Relaxed structures: Hg0.5Cd0.5S/Hg0.375Zn0.625Se0.6875Te0.3125 on Hg0.0625Cd0.9375S(001)

Each layer is strained to the substrate's lattice, and an alloy is one quasirandom cell.

Bulk Hg0.5Cd0.5S, strained in its (001) plane (Hg0.5Cd0.5S), relaxed in r2SCAN+rVV10:
{"group": "C2", "cell": {"a": 11.732, "b": 11.732, "c": 11.832, "beta": 90.0}, "sites": [["Cd", "4c", 0.1243, 0.625, 0.3756], ["Cd", "4c", 0.1248, 0.625, 0.8746], ["Cd", "4c", 0.1249, 0.3754, 0.6248], ["Cd", "4c", 0.125, 0.8746, 0.6241], ["Hg", "4c", 0.1249, 0.8743, 0.1257], ["Hg", "4c", 0.125, 0.3757, 0.1258], ["Hg", "4c", 0.1254, 0.125, 0.8742], ["Hg", "4c", 0.1259, 0.125, 0.3759], ["S", "2a", 0, 0.2501, 0], ["S", "2a", 0, 0.7481, 0], ["S", "2b", 0, 0.2518, 0.5], ["S", "2b", 0, 0.75, 0.5], ["S", "4c", 0.0006, 0.9993, 0.7484], ["S", "4c", 0.0012, 0.5012, 0.7487], ["S", "4c", 0.2482, 0.7502, 0.7498], ["S", "4c", 0.2487, 0.4989, 0.4986], ["S", "4c", 0.2495, 0.5007, 0.9988], ["S", "4c", 0.25, 0.7498, 0.2528]]}

Bulk Hg0.375Zn0.625Se0.6875Te0.3125, strained in its (001) plane (6 Hg, 11 Se, 5 Te and 10 Zn atoms), relaxed in r2SCAN+rVV10:
32
Lattice="8.2958 0 0 0 8.2958 0 0 0 12.1867" pbc="T T T"
Zn 4.151 4.169 0.516
Zn 8.293 4.289 0.563
Zn 4.235 8.258 0.611
Hg 8.279 8.246 0.704
Te 2.076 4.307 2.099
Te 6.216 4.283 2.104
Se 6.098 8.117 2.229
Te 2.229 8.197 2.29
Hg 6.193 2.022 3.666
Hg 2.007 2.181 3.83
Zn 6.194 6.249 3.846
Zn 2.1 6.183 3.941
Se 8.277 6.219 5.205
Se 4.169 6.052 5.3
Se 8.217 2.046 5.419
Te 4.164 2.174 5.56
Hg 8.294 4.172 6.983
Zn 4.171 4.297 7.04
Hg 4.137 8.103 6.95
Hg 0.014 8.227 6.994
Se 2.208 4.199 8.512
Se 6.101 4.208 8.521
Se 2.095 8.253 8.641
Se 6.202 8.253 8.626
Zn 6.081 2.1 9.833
Zn 2.219 2.097 9.866
Zn 2.105 6.198 9.97
Zn 6.193 6.202 9.954
Te 8.285 2.178 11.244
Se 8.289 6.151 11.218
Se 4.168 2.051 11.397
Se 4.16 6.237 11.354

A superlattice of the two layers (12 Cd, 21 Hg, 24 S, 15 Se, 9 Te and 15 Zn atoms), relaxed in r2SCAN:
96
Lattice="8.2958 0 0 0 8.2958 0 0 0 36.0182" pbc="T T T"
Cd 8.267 4.242 0.663
Hg 0.016 8.227 0.662
Cd 4.19 4.322 0.843
Cd 4.152 8.117 0.835
S 2.032 4.221 2.168
S 6.279 4.243 2.249
S 2.044 8.224 2.227
S 6.256 8.215 2.238
Hg 2.07 2.092 3.59
Hg 6.216 2.068 3.603
Hg 2.028 6.198 3.797
Cd 6.254 6.236 3.81
S 0.002 2.081 5.125
S 4.139 2.09 5.123
S 4.152 6.203 5.209
S 8.285 6.221 5.28
Hg 4.147 0.033 6.634
Cd 4.144 4.115 6.648
Hg 0.001 0.07 6.678
Hg 8.282 4.084 6.695
S 2.092 4.152 8.135
S 2.083 8.294 8.145
S 6.213 0.001 8.154
S 6.188 4.134 8.152
Hg 2.076 2.078 9.625
Cd 6.229 2.067 9.611
Cd 2.068 6.221 9.602
Cd 6.223 6.215 9.605
S 4.17 2.059 11.081
S 8.284 2.084 11.089
S 0.001 6.188 11.073
S 4.142 6.225 11.065
Cd 4.133 4.142 12.503
Cd 4.143 8.29 12.534
Hg 8.294 8.28 12.548
Cd 0.022 4.138 12.582
S 2.092 0.018 14.021
S 6.198 0 14.017
S 2.107 4.107 14.015
S 6.198 4.14 13.97
Cd 6.186 6.201 15.426
Hg 6.194 2.089 15.49
Hg 2.139 6.217 15.465
Hg 2.119 2.054 15.575
S 8.278 6.116 16.834
S 8.28 2.137 16.976
S 4.191 6.235 16.998
S 4.187 2.046 17.103
Zn 0.009 4.173 18.092
Zn 4.175 4.174 18.218
Zn 4.238 8.253 18.26
Hg 8.279 8.207 18.371
Te 2.051 4.305 19.703
Te 6.274 4.278 19.726
Se 6.094 8.127 19.867
Te 2.229 8.225 19.922
Hg 6.156 2.038 21.288
Hg 1.974 2.214 21.458
Zn 2.081 6.187 21.528
Zn 6.202 6.247 21.459
Se 8.278 6.229 22.814
Se 4.162 6.048 22.879
Se 8.192 2.048 23.034
Te 4.139 2.158 23.169
Hg 8.291 4.182 24.576
Zn 4.172 4.296 24.614
Hg 4.153 8.079 24.551
Hg 0.023 8.229 24.6
Se 2.212 4.203 26.082
Se 6.093 4.21 26.098
Se 2.105 8.255 26.229
Se 6.208 8.254 26.22
Zn 2.221 2.106 27.433
Zn 6.079 2.107 27.414
Zn 2.109 6.193 27.538
Zn 6.187 6.197 27.534
Te 8.289 2.2 28.803
Se 8.292 6.131 28.778
Se 4.156 6.233 28.927
Se 4.166 2.063 28.963
Zn 4.17 4.171 30.282
Zn 0.021 4.291 30.337
Zn 4.232 8.265 30.347
Hg 8.285 8.243 30.399
Te 2.098 4.298 31.871
Te 6.231 4.292 31.868
Se 6.113 8.138 31.929
Te 2.211 8.22 32.002
Hg 6.159 2.013 33.402
Hg 1.956 2.163 33.6
Zn 6.182 6.3 33.565
Zn 2.115 6.218 33.656
Se 8.278 6.227 34.909
Se 4.175 6.219 35.004
Se 8.172 2.088 35.188
Te 4.142 2.078 35.287
